Relaxed structures from a DFT study of tmeda adsorbed on Co/Si-terminated CoSi(100) precovered with 15.4 Si per nm²

They can include metastable forms and reference structures, such as a clean host or a free molecule. Learned potentials proposed many of the starting structures, and made any amorphous part.

A slab (C6Co64H16N2Si88), relaxed in rev-vdW-DF2 with the first 64 atoms held:
176
Lattice="12.4992 0 0 0 12.4992 0 0 0 27.5" pbc="T T F"
Co 0 2.219 6
Co 6.25 2.219 6
Co 3.125 5.344 6
Co 9.374 5.344 6
Co 0 8.469 6
Co 6.25 8.469 6
Co 3.125 11.594 6
Co 9.374 11.594 6
Si 0.983 0 6.055
Si 7.232 0 6.055
Si 4.107 3.125 6.055
Si 10.357 3.125 6.055
Si 0.983 6.25 6.055
Si 7.232 6.25 6.055
Si 4.107 9.374 6.055
Si 10.357 9.374 6.055
Si 4.687 0.58 6.874
Si 10.937 0.58 6.874
Co 2.468 1.562 6.929
Co 8.718 1.562 6.929
Si 1.562 3.704 6.874
Si 7.812 3.704 6.874
Co 5.593 4.687 6.929
Co 11.842 4.687 6.929
Si 4.687 6.829 6.874
Si 10.937 6.829 6.874
Co 2.468 7.812 6.929
Co 8.718 7.812 6.929
Si 1.562 9.954 6.874
Si 7.812 9.954 6.874
Co 5.593 10.937 6.929
Co 11.842 10.937 6.929
Co 4.687 2.468 8.21
Co 10.937 2.468 8.21
Co 1.562 5.593 8.21
Co 7.812 5.593 8.21
Co 4.687 8.718 8.21
Co 10.937 8.718 8.21
Co 1.562 11.842 8.21
Co 7.812 11.842 8.21
Si 0.58 1.562 8.264
Si 6.829 1.562 8.264
Si 3.704 4.687 8.264
Si 9.954 4.687 8.264
Si 0.58 7.812 8.264
Si 6.829 7.812 8.264
Si 3.704 10.937 8.264
Si 9.954 10.937 8.264
Co 5.344 0 9.138
Co 11.594 0 9.138
Si 3.125 0.983 9.084
Si 9.374 0.983 9.084
Co 2.219 3.125 9.138
Co 8.469 3.125 9.138
Si 0 4.107 9.084
Si 6.25 4.107 9.084
Co 5.344 6.25 9.138
Co 11.594 6.25 9.138
Si 3.125 7.232 9.084
Si 9.374 7.232 9.084
Co 2.219 9.374 9.138
Co 8.469 9.374 9.138
Si 0 10.357 9.084
Si 6.25 10.357 9.084
Co 6.256 2.228 10.431
Co 12.487 2.208 10.427
Co 3.128 5.329 10.419
Co 0 8.461 10.421
Co 6.254 8.455 10.425
Co 3.124 11.585 10.413
Co 9.39 11.598 10.431
Si 7.238 0.015 10.484
Si 4.122 3.129 10.494
Si 10.35 3.128 10.511
Co 9.37 5.338 10.455
Si 0.976 6.238 10.466
Si 7.235 6.242 10.504
Si 4.119 9.375 10.473
Si 10.365 9.388 10.497
Si 0.971 12.49 10.471
Si 4.71 0.581 11.281
Si 10.935 0.581 11.322
Co 2.487 1.548 11.279
Co 8.714 1.575 11.348
Si 1.556 3.696 11.266
Si 7.809 3.713 11.331
Si 4.703 6.824 11.286
Si 10.951 6.829 11.302
Co 2.49 7.796 11.277
Co 8.734 7.809 11.326
Si 1.559 9.946 11.273
Si 7.816 9.956 11.279
Co 5.606 10.937 11.324
Co 5.617 4.693 11.373
Co 11.819 4.689 11.399
Co 11.827 10.945 11.417
Co 1.555 5.564 12.634
Co 1.562 11.813 12.64
Co 7.809 11.845 12.615
Si 0.617 1.528 12.704
Co 4.712 2.441 12.676
Co 10.983 2.427 12.721
Si 3.721 4.649 12.737
Si 0.631 7.791 12.705
Co 4.727 8.714 12.654
Co 11.013 8.696 12.686
Si 3.728 10.901 12.706
Si 6.813 1.505 12.844
Si 9.958 4.663 12.835
Co 7.805 5.62 12.755
Si 6.823 7.793 12.773
Si 9.942 10.927 12.817
Si 3.129 0.84 13.351
Co 2.255 3.033 13.433
Si 3.111 7.104 13.353
Si 9.441 7.196 13.422
Co 2.289 9.276 13.437
Si 9.352 0.887 13.47
Co 8.466 3.022 13.541
Si 0.081 4.014 13.5
Co 8.468 9.303 13.477
Si 6.312 10.255 13.489
Si 6.255 4.028 13.552
Co 5.225 6.185 13.598
Si 0.092 10.284 13.553
Co 5.264 12.367 13.563
Co 11.602 6.232 13.706
Co 11.55 12.486 13.707
Si 1.463 5.663 15.044
Si 3.981 8.858 14.965
Si 1.554 11.845 15.044
Si 11.665 2.312 15.082
Si 7.741 6.371 15.102
Si 11.675 8.556 15.059
Si 3.599 2.451 15.155
Si 9.683 3.509 15.487
Si 10.182 5.787 15.514
Si 7.481 8.668 15.523
Si 9.615 9.563 15.493
Si 10.275 11.813 15.508
Si 3.851 0.126 15.59
Si 7.691 2.38 15.565
Si 1.375 3.363 15.649
Si 1.453 9.531 15.624
Si 6.016 11.611 15.603
Si 3.713 6.601 15.668
Si 5.722 5.442 15.776
Si 8.099 0.18 16.126
Si 5.585 3.212 16.128
Si 12.275 0.377 16.246
Si 12.22 6.681 16.316
Si 5.551 9.534 16.651
H 5.634 0.836 17.786
H 3.458 2.01 18.052
H 10.04 1.274 18.183
H 7.94 2.352 18.168
N 5.391 2.879 18.209
H 3.478 3.792 18.157
N 8.159 0.29 18.263
H 10.127 12.003 18.376
C 3.939 2.87 18.536
H 8.127 10.691 18.502
C 5.959 1.536 18.576
H 7.064 4.145 18.621
H 6.529 11.452 18.605
C 9.583 0.406 18.677
C 7.479 1.531 18.74
H 5.47 4.912 18.758
C 7.583 11.568 18.881
C 6.031 3.991 18.959
H 5.475 1.216 19.516
H 3.809 2.808 19.629
H 9.636 0.524 19.773
H 7.748 1.666 19.803
H 6.01 3.775 20.041
H 7.685 11.621 19.979

A slab (C6Co64H16N2Si88), relaxed in rev-vdW-DF2 with the first 64 atoms held:
176
Lattice="12.4992 0 0 0 12.4992 0 0 0 27.5" pbc="T T F"
Co 0 2.219 6
Co 6.25 2.219 6
Co 3.125 5.344 6
Co 9.374 5.344 6
Co 0 8.469 6
Co 6.25 8.469 6
Co 3.125 11.594 6
Co 9.374 11.594 6
Si 0.983 0 6.055
Si 7.232 0 6.055
Si 4.107 3.125 6.055
Si 10.357 3.125 6.055
Si 0.983 6.25 6.055
Si 7.232 6.25 6.055
Si 4.107 9.374 6.055
Si 10.357 9.374 6.055
Si 4.687 0.58 6.874
Si 10.937 0.58 6.874
Co 2.468 1.562 6.929
Co 8.718 1.562 6.929
Si 1.562 3.704 6.874
Si 7.812 3.704 6.874
Co 5.593 4.687 6.929
Co 11.842 4.687 6.929
Si 4.687 6.829 6.874
Si 10.937 6.829 6.874
Co 2.468 7.812 6.929
Co 8.718 7.812 6.929
Si 1.562 9.954 6.874
Si 7.812 9.954 6.874
Co 5.593 10.937 6.929
Co 11.842 10.937 6.929
Co 4.687 2.468 8.21
Co 10.937 2.468 8.21
Co 1.562 5.593 8.21
Co 7.812 5.593 8.21
Co 4.687 8.718 8.21
Co 10.937 8.718 8.21
Co 1.562 11.842 8.21
Co 7.812 11.842 8.21
Si 0.58 1.562 8.264
Si 6.829 1.562 8.264
Si 3.704 4.687 8.264
Si 9.954 4.687 8.264
Si 0.58 7.812 8.264
Si 6.829 7.812 8.264
Si 3.704 10.937 8.264
Si 9.954 10.937 8.264
Co 5.344 0 9.138
Co 11.594 0 9.138
Si 3.125 0.983 9.084
Si 9.374 0.983 9.084
Co 2.219 3.125 9.138
Co 8.469 3.125 9.138
Si 0 4.107 9.084
Si 6.25 4.107 9.084
Co 5.344 6.25 9.138
Co 11.594 6.25 9.138
Si 3.125 7.232 9.084
Si 9.374 7.232 9.084
Co 2.219 9.374 9.138
Co 8.469 9.374 9.138
Si 0 10.357 9.084
Si 6.25 10.357 9.084
Co 0 2.21 10.424
Co 6.262 2.215 10.419
Co 3.129 5.335 10.42
Co 6.256 8.473 10.421
Co 12.492 8.459 10.421
Co 3.133 11.59 10.427
Co 9.375 11.586 10.445
Si 7.235 0 10.498
Si 4.121 3.136 10.479
Si 10.357 3.127 10.498
Co 9.368 5.344 10.45
Si 0.977 6.24 10.463
Si 7.231 6.246 10.5
Si 4.119 9.396 10.476
Si 10.355 9.377 10.501
Si 0.98 12.493 10.473
Si 4.71 0.567 11.29
Si 10.953 0.569 11.303
Co 2.483 1.555 11.291
Co 8.732 1.551 11.328
Si 1.568 3.704 11.273
Si 7.813 3.711 11.301
Si 4.7 6.826 11.282
Si 10.943 6.826 11.305
Co 2.473 7.81 11.266
Si 1.562 9.957 11.27
Si 7.812 9.967 11.301
Co 5.608 4.689 11.361
Co 11.826 4.694 11.381
Co 8.719 7.805 11.35
Co 11.833 10.935 11.387
Co 5.604 10.959 11.374
Co 4.709 2.419 12.598
Co 1.567 5.58 12.642
Co 4.703 8.728 12.609
Co 1.589 11.831 12.643
Si 0.63 1.526 12.72
Co 11.015 2.42 12.688
Co 7.785 5.616 12.742
Si 0.622 7.773 12.698
Si 6.788 7.813 12.747
Co 10.998 8.673 12.697
Co 7.803 11.853 12.723
Si 6.815 1.532 12.792
Si 3.731 4.646 12.772
Si 9.954 4.676 12.807
Si 3.733 10.909 12.787
Si 9.965 10.909 12.81
Si 3.144 7.146 13.32
Si 3.152 0.916 13.377
Si 9.428 0.933 13.431
Co 8.487 3.047 13.453
Co 2.234 3.055 13.475
Si 0.06 4.015 13.465
Si 6.262 4.014 13.525
Si 9.412 7.177 13.475
Co 2.257 9.277 13.457
Co 8.456 9.299 13.496
Si 6.279 10.238 13.528
Si 0.084 10.251 13.479
Co 5.243 6.213 13.578
Co 11.596 6.201 13.707
Co 11.598 12.438 13.717
Co 5.283 12.351 13.764
Si 1.483 5.638 15.023
Si 7.401 6.358 14.957
Si 7.71 12.438 15.028
Si 11.584 2.344 15.095
Si 11.667 8.515 15.061
Si 1.309 11.882 15.052
Si 3.534 8.76 15.263
Si 3.296 2.363 15.42
Si 9.58 3.504 15.44
Si 7.666 2.225 15.493
Si 10.109 5.802 15.506
Si 7.523 8.645 15.508
Si 9.639 9.606 15.47
Si 10.133 11.901 15.478
Si 3.617 0.041 15.592
Si 5.505 3.14 15.608
Si 3.765 6.412 15.562
Si 1.293 9.6 15.649
Si 1.222 3.397 15.684
Si 5.72 5.349 16.19
Si 5.513 9.713 16.154
Si 12.079 0.423 16.335
Si 12.198 6.612 16.286
Si 5.782 12.018 16.307
H 7.071 7.417 17.828
H 8.238 5.346 17.928
H 4.374 7.438 17.915
H 7.341 3.838 18.245
H 3.168 9.543 18.158
N 6.18 5.605 18.337
N 5.275 9.29 18.278
H 4.101 11.054 18.367
C 7.455 4.888 18.549
C 6.394 7.046 18.618
C 5.097 7.851 18.635
H 7.365 9.467 18.646
C 4.028 10 18.669
H 6.431 10.971 18.808
H 5.063 3.923 18.906
H 4.137 5.438 18.89
C 6.419 9.891 19.006
C 5.108 4.994 19.144
H 7.751 4.941 19.612
H 6.925 7.144 19.584
H 4.638 7.808 19.64
H 3.893 9.934 19.762
H 6.309 9.715 20.091
H 5.307 5.12 20.224

A slab (C6Co64H16N2Si88), relaxed in rev-vdW-DF2 with the first 64 atoms held:
176
Lattice="12.4992 0 0 0 12.4992 0 0 0 27.5" pbc="T T F"
Co 0 2.219 6
Co 6.25 2.219 6
Co 3.125 5.344 6
Co 9.374 5.344 6
Co 0 8.469 6
Co 6.25 8.469 6
Co 3.125 11.594 6
Co 9.374 11.594 6
Si 0.983 0 6.055
Si 7.232 0 6.055
Si 4.107 3.125 6.055
Si 10.357 3.125 6.055
Si 0.983 6.25 6.055
Si 7.232 6.25 6.055
Si 4.107 9.374 6.055
Si 10.357 9.374 6.055
Si 4.687 0.58 6.874
Si 10.937 0.58 6.874
Co 2.468 1.562 6.929
Co 8.718 1.562 6.929
Si 1.562 3.704 6.874
Si 7.812 3.704 6.874
Co 5.593 4.687 6.929
Co 11.842 4.687 6.929
Si 4.687 6.829 6.874
Si 10.937 6.829 6.874
Co 2.468 7.812 6.929
Co 8.718 7.812 6.929
Si 1.562 9.954 6.874
Si 7.812 9.954 6.874
Co 5.593 10.937 6.929
Co 11.842 10.937 6.929
Co 4.687 2.468 8.21
Co 10.937 2.468 8.21
Co 1.562 5.593 8.21
Co 7.812 5.593 8.21
Co 4.687 8.718 8.21
Co 10.937 8.718 8.21
Co 1.562 11.842 8.21
Co 7.812 11.842 8.21
Si 0.58 1.562 8.264
Si 6.829 1.562 8.264
Si 3.704 4.687 8.264
Si 9.954 4.687 8.264
Si 0.58 7.812 8.264
Si 6.829 7.812 8.264
Si 3.704 10.937 8.264
Si 9.954 10.937 8.264
Co 5.344 0 9.138
Co 11.594 0 9.138
Si 3.125 0.983 9.084
Si 9.374 0.983 9.084
Co 2.219 3.125 9.138
Co 8.469 3.125 9.138
Si 0 4.107 9.084
Si 6.25 4.107 9.084
Co 5.344 6.25 9.138
Co 11.594 6.25 9.138
Si 3.125 7.232 9.084
Si 9.374 7.232 9.084
Co 2.219 9.374 9.138
Co 8.469 9.374 9.138
Si 0 10.357 9.084
Si 6.25 10.357 9.084
Co -0.001 2.203 10.425
Co 6.248 2.204 10.43
Co 3.127 5.332 10.421
Co 9.377 5.344 10.438
Co 6.256 8.475 10.429
Co 12.496 8.459 10.422
Co 3.127 11.59 10.431
Co 9.371 11.582 10.449
Si 4.119 3.128 10.486
Si 10.359 3.123 10.485
Si 0.979 6.241 10.457
Si 7.238 6.265 10.479
Si 4.122 9.394 10.488
Si 10.354 9.378 10.5
Si 0.98 12.495 10.479
Si 7.232 12.489 10.498
Si 4.696 0.578 11.308
Si 10.947 0.559 11.301
Co 2.491 1.564 11.308
Co 8.733 1.55 11.318
Si 1.563 3.697 11.276
Si 7.815 3.713 11.274
Co 5.606 4.701 11.325
Si 4.705 6.836 11.287
Si 10.945 6.822 11.295
Co 2.485 7.807 11.27
Co 8.725 7.813 11.348
Si 1.563 9.96 11.273
Si 7.811 9.963 11.317
Co 11.828 4.688 11.367
Co 11.831 10.934 11.394
Co 5.609 10.959 11.378
Co 1.562 5.569 12.631
Si 0.614 1.522 12.72
Co 10.991 2.406 12.673
Co 4.725 2.45 12.689
Si 3.724 4.643 12.74
Co 7.829 5.634 12.677
Si 0.625 7.757 12.69
Co 4.708 8.732 12.653
Co 10.996 8.659 12.683
Co 1.564 11.836 12.664
Co 7.804 11.84 12.743
Si 6.828 1.51 12.762
Si 9.961 4.661 12.786
Si 6.799 7.822 12.773
Si 3.713 10.906 12.768
Si 9.965 10.897 12.825
Si 3.141 7.13 13.326
Si 3.112 0.939 13.407
Si 9.396 0.936 13.427
Co 8.453 3.059 13.438
Si 6.298 4.087 13.417
Co 2.194 3.08 13.524
Si 0.027 3.993 13.45
Si 9.423 7.161 13.471
Co 2.249 9.263 13.453
Co 8.461 9.28 13.531
Si 0.074 10.225 13.478
Co 5.255 6.195 13.592
Si 6.261 10.288 13.573
Co 11.602 6.171 13.689
Co 5.21 12.41 13.68
Co 11.566 12.435 13.741
Si 7.46 6.216 14.93
Si 1.553 5.514 14.989
Si 11.696 8.398 15.022
Si 11.524 2.24 15.068
Si 1.278 11.81 15.063
Si 7.939 12.334 15.122
Si 5.396 2.731 15.152
Si 3.513 8.695 15.262
Si 9.554 3.458 15.433
Si 7.666 2.139 15.475
Si 3.138 2.247 15.541
Si 10.142 5.744 15.495
Si 7.551 8.488 15.498
Si 9.673 9.429 15.537
Si 10.229 11.701 15.53
Si 3.766 6.335 15.551
Si 1.264 9.53 15.649
Si 3.58 12.436 15.573
Si 1.106 3.33 15.74
Si 5.678 5.031 15.844
Si 5.804 11.777 15.927
Si 5.54 9.502 16.154
Si 12.265 6.5 16.25
Si 12.086 0.37 16.377
H 8.336 5.366 17.932
H 4.527 7.339 17.925
H 7.199 7.388 17.89
H 3.214 9.431 18.142
N 5.333 9.259 18.22
H 4.096 10.985 18.234
H 7.497 3.87 18.403
N 6.341 5.621 18.543
C 7.623 4.933 18.65
C 5.209 7.823 18.643
H 7.422 9.52 18.555
C 4.068 9.949 18.6
C 6.53 7.059 18.706
H 6.439 11.003 18.651
C 6.468 9.935 18.904
H 5.289 3.956 19.234
H 4.35 5.46 19.236
C 5.345 5.036 19.431
H 4.718 7.818 19.632
H 8.055 5.02 19.671
H 7.055 7.281 19.664
H 3.965 9.942 19.698
H 6.372 9.808 19.995
H 5.596 5.184 20.504

A slab (C6Co64H16N2Si88), relaxed in rev-vdW-DF2 with the first 64 atoms held:
176
Lattice="12.4992 0 0 0 12.4992 0 0 0 27.5" pbc="T T F"
Co 0 2.219 6
Co 6.25 2.219 6
Co 3.125 5.344 6
Co 9.374 5.344 6
Co 0 8.469 6
Co 6.25 8.469 6
Co 3.125 11.594 6
Co 9.374 11.594 6
Si 0.983 0 6.055
Si 7.232 0 6.055
Si 4.107 3.125 6.055
Si 10.357 3.125 6.055
Si 0.983 6.25 6.055
Si 7.232 6.25 6.055
Si 4.107 9.374 6.055
Si 10.357 9.374 6.055
Si 4.687 0.58 6.874
Si 10.937 0.58 6.874
Co 2.468 1.562 6.929
Co 8.718 1.562 6.929
Si 1.562 3.704 6.874
Si 7.812 3.704 6.874
Co 5.593 4.687 6.929
Co 11.842 4.687 6.929
Si 4.687 6.829 6.874
Si 10.937 6.829 6.874
Co 2.468 7.812 6.929
Co 8.718 7.812 6.929
Si 1.562 9.954 6.874
Si 7.812 9.954 6.874
Co 5.593 10.937 6.929
Co 11.842 10.937 6.929
Co 4.687 2.468 8.21
Co 10.937 2.468 8.21
Co 1.562 5.593 8.21
Co 7.812 5.593 8.21
Co 4.687 8.718 8.21
Co 10.937 8.718 8.21
Co 1.562 11.842 8.21
Co 7.812 11.842 8.21
Si 0.58 1.562 8.264
Si 6.829 1.562 8.264
Si 3.704 4.687 8.264
Si 9.954 4.687 8.264
Si 0.58 7.812 8.264
Si 6.829 7.812 8.264
Si 3.704 10.937 8.264
Si 9.954 10.937 8.264
Co 5.344 0 9.138
Co 11.594 0 9.138
Si 3.125 0.983 9.084
Si 9.374 0.983 9.084
Co 2.219 3.125 9.138
Co 8.469 3.125 9.138
Si 0 4.107 9.084
Si 6.25 4.107 9.084
Co 5.344 6.25 9.138
Co 11.594 6.25 9.138
Si 3.125 7.232 9.084
Si 9.374 7.232 9.084
Co 2.219 9.374 9.138
Co 8.469 9.374 9.138
Si 0 10.357 9.084
Si 6.25 10.357 9.084
Co 6.248 2.204 10.429
Co 12.498 2.204 10.427
Co 3.127 5.331 10.423
Co 9.379 5.344 10.435
Co 6.256 8.475 10.429
Co 12.496 8.458 10.423
Co 3.125 11.59 10.43
Si 4.119 3.13 10.481
Si 10.36 3.123 10.485
Si 0.98 6.241 10.458
Si 7.238 6.266 10.477
Si 4.123 9.394 10.489
Si 10.353 9.377 10.501
Co 9.371 11.581 10.45
Si 0.979 12.497 10.48
Si 7.233 12.487 10.497
Si 4.69 0.579 11.304
Si 10.945 0.558 11.303
Co 8.736 1.548 11.316
Co 2.489 1.568 11.31
Si 1.562 3.698 11.279
Si 7.816 3.714 11.27
Co 5.606 4.702 11.327
Si 4.706 6.835 11.291
Si 10.944 6.822 11.295
Co 2.489 7.803 11.272
Co 8.724 7.813 11.346
Si 1.564 9.961 11.27
Si 7.811 9.962 11.32
Co 11.829 4.687 11.367
Co 11.829 10.935 11.392
Co 5.61 10.962 11.377
Co 1.565 5.568 12.634
Si 0.611 1.526 12.722
Si 6.83 1.51 12.741
Co 10.986 2.404 12.674
Co 4.726 2.451 12.682
Si 3.725 4.643 12.739
Co 7.831 5.633 12.667
Si 0.627 7.754 12.693
Co 4.71 8.732 12.65
Co 10.995 8.66 12.686
Co 1.561 11.842 12.662
Co 7.802 11.839 12.748
Si 9.959 4.658 12.784
Si 6.8 7.82 12.78
Si 3.712 10.912 12.764
Si 9.965 10.897 12.831
Si 3.144 7.136 13.339
Si 3.102 0.947 13.417
Si 9.384 0.939 13.436
Co 8.445 3.061 13.433
Si 6.305 4.085 13.418
Co 2.257 9.264 13.439
Co 2.189 3.09 13.538
Si 0.02 3.994 13.453
Si 9.42 7.155 13.467
Co 8.461 9.274 13.533
Si 0.078 10.224 13.466
Co 5.26 6.183 13.61
Si 6.254 10.296 13.575
Co 11.595 6.168 13.682
Co 5.197 12.439 13.672
Co 11.561 12.441 13.751
Si 7.463 6.202 14.931
Si 1.594 5.484 14.991
Si 11.716 8.376 15.026
Si 11.511 2.223 15.069
Si 5.385 2.615 15.068
Si 1.254 11.822 15.064
Si 7.977 12.314 15.144
Si 3.482 8.693 15.292
Si 9.548 3.453 15.434
Si 7.672 2.124 15.475
Si 10.132 5.733 15.493
Si 7.545 8.471 15.497
Si 9.683 9.396 15.529
Si 10.247 11.664 15.544
Si 3.122 2.233 15.568
Si 3.791 6.333 15.56
Si 1.258 9.549 15.62
Si 3.555 12.42 15.588
Si 1.09 3.313 15.751
Si 5.684 4.953 15.805
Si 5.8 11.769 15.864
Si 5.53 9.502 16.143
Si 12.271 6.453 16.22
Si 12.078 0.365 16.403
H 2.939 8.517 18.033
H 4.723 7.317 18.21
H 6.499 7.443 18.206
N 5.503 9.303 18.21
H 7.614 9.56 18.215
H 4.148 10.91 18.15
H 0.622 8.448 18.295
H 6.669 11.06 18.468
C 5.575 7.874 18.616
C 6.731 9.99 18.707
C 4.313 10.026 18.789
C 3.025 9.211 18.888
H 12.253 9.903 18.852
N 1.847 10.07 18.851
C 0.639 9.273 19.025
H 2.715 11.849 19.605
H 5.59 7.796 19.716
H 0.95 11.751 19.703
H 3.044 8.589 19.816
H 6.8 9.853 19.798
H 4.61 10.384 19.789
C 1.877 11.169 19.807
H 0.57 8.834 20.047
H 1.95 10.816 20.863

A slab (Co64Si88), relaxed in rev-vdW-DF2 with the first 64 atoms held:
152
Lattice="12.4992 0 0 0 12.4992 0 0 0 27.5" pbc="T T F"
Co 0 2.219 6
Co 6.25 2.219 6
Co 3.125 5.344 6
Co 9.374 5.344 6
Co 0 8.469 6
Co 6.25 8.469 6
Co 3.125 11.594 6
Co 9.374 11.594 6
Si 0.983 0 6.055
Si 7.232 0 6.055
Si 4.107 3.125 6.055
Si 10.357 3.125 6.055
Si 0.983 6.25 6.055
Si 7.232 6.25 6.055
Si 4.107 9.374 6.055
Si 10.357 9.374 6.055
Si 4.687 0.58 6.874
Si 10.937 0.58 6.874
Co 2.468 1.562 6.929
Co 8.718 1.562 6.929
Si 1.562 3.704 6.874
Si 7.812 3.704 6.874
Co 5.593 4.687 6.929
Co 11.842 4.687 6.929
Si 4.687 6.829 6.874
Si 10.937 6.829 6.874
Co 2.468 7.812 6.929
Co 8.718 7.812 6.929
Si 1.562 9.954 6.874
Si 7.812 9.954 6.874
Co 5.593 10.937 6.929
Co 11.842 10.937 6.929
Co 4.687 2.468 8.21
Co 10.937 2.468 8.21
Co 1.562 5.593 8.21
Co 7.812 5.593 8.21
Co 4.687 8.718 8.21
Co 10.937 8.718 8.21
Co 1.562 11.842 8.21
Co 7.812 11.842 8.21
Si 0.58 1.562 8.264
Si 6.829 1.562 8.264
Si 3.704 4.687 8.264
Si 9.954 4.687 8.264
Si 0.58 7.812 8.264
Si 6.829 7.812 8.264
Si 3.704 10.937 8.264
Si 9.954 10.937 8.264
Co 5.344 0 9.138
Co 11.594 0 9.138
Si 3.125 0.983 9.084
Si 9.374 0.983 9.084
Co 2.219 3.125 9.138
Co 8.469 3.125 9.138
Si 0 4.107 9.084
Si 6.25 4.107 9.084
Co 5.344 6.25 9.138
Co 11.594 6.25 9.138
Si 3.125 7.232 9.084
Si 9.374 7.232 9.084
Co 2.219 9.374 9.138
Co 8.469 9.374 9.138
Si 0 10.357 9.084
Si 6.25 10.357 9.084
Co -0.001 2.206 10.429
Co 6.247 2.204 10.436
Co 3.121 5.329 10.421
Co 9.38 5.34 10.435
Co 6.266 8.48 10.413
Co 12.494 8.461 10.421
Co 3.134 11.599 10.434
Co 9.369 11.583 10.446
Si 0.983 0.001 10.479
Si 4.118 3.129 10.491
Si 10.359 3.121 10.491
Si 0.976 6.24 10.462
Si 7.24 6.259 10.478
Si 4.119 9.403 10.469
Si 10.356 9.374 10.498
Si 7.229 12.49 10.502
Si 4.704 0.585 11.323
Si 10.944 0.56 11.308
Co 8.732 1.545 11.324
Co 2.5 1.565 11.316
Si 1.565 3.7 11.282
Si 7.818 3.712 11.276
Co 5.605 4.699 11.332
Si 4.697 6.819 11.275
Si 10.945 6.82 11.301
Co 2.47 7.806 11.268
Co 8.73 7.803 11.333
Si 1.565 9.962 11.272
Si 7.822 9.958 11.304
Co 11.83 4.687 11.37
Co 11.831 10.936 11.387
Co 5.598 10.963 11.39
Co 1.569 5.579 12.645
Co 4.701 8.699 12.556
Si 0.614 1.522 12.721
Co 10.988 2.407 12.686
Co 4.729 2.469 12.705
Co 7.827 5.635 12.675
Si 0.624 7.764 12.7
Co 11 8.66 12.687
Co 1.576 11.845 12.654
Co 7.787 11.831 12.734
Si 6.828 1.514 12.773
Si 3.721 4.657 12.751
Si 9.96 4.665 12.795
Si 6.799 7.815 12.755
Si 3.721 10.909 12.794
Si 9.955 10.89 12.811
Si 3.146 7.167 13.342
Si 3.133 0.939 13.42
Si 9.392 0.921 13.447
Co 8.459 3.052 13.437
Si 6.31 4.09 13.431
Co 2.194 3.072 13.518
Si 0.034 4.003 13.456
Si 9.418 7.161 13.477
Co 2.245 9.275 13.451
Co 8.479 9.264 13.493
Si 0.074 10.241 13.467
Si 6.285 10.217 13.515
Co 5.255 6.208 13.607
Co 11.605 6.176 13.687
Co 5.251 12.411 13.738
Co 11.567 12.419 13.708
Si 7.413 6.32 14.929
Si 1.526 5.595 15.016
Si 11.508 2.316 15.085
Si 11.656 8.459 15.05
Si 1.3 11.845 15.061
Si 7.708 12.382 15.07
Si 5.347 2.775 15.176
Si 3.438 8.749 15.358
Si 7.615 2.182 15.471
Si 9.512 3.488 15.457
Si 10.116 5.767 15.486
Si 9.631 9.537 15.492
Si 10.117 11.833 15.482
Si 3.103 2.231 15.554
Si 3.769 6.414 15.579
Si 7.527 8.575 15.567
Si 1.231 9.576 15.649
Si 3.629 12.425 15.582
Si 1.119 3.388 15.716
Si 5.516 9.805 15.734
Si 5.654 5.07 15.835
Si 12.055 0.395 16.309
Si 12.211 6.547 16.258
Si 5.796 11.99 16.501
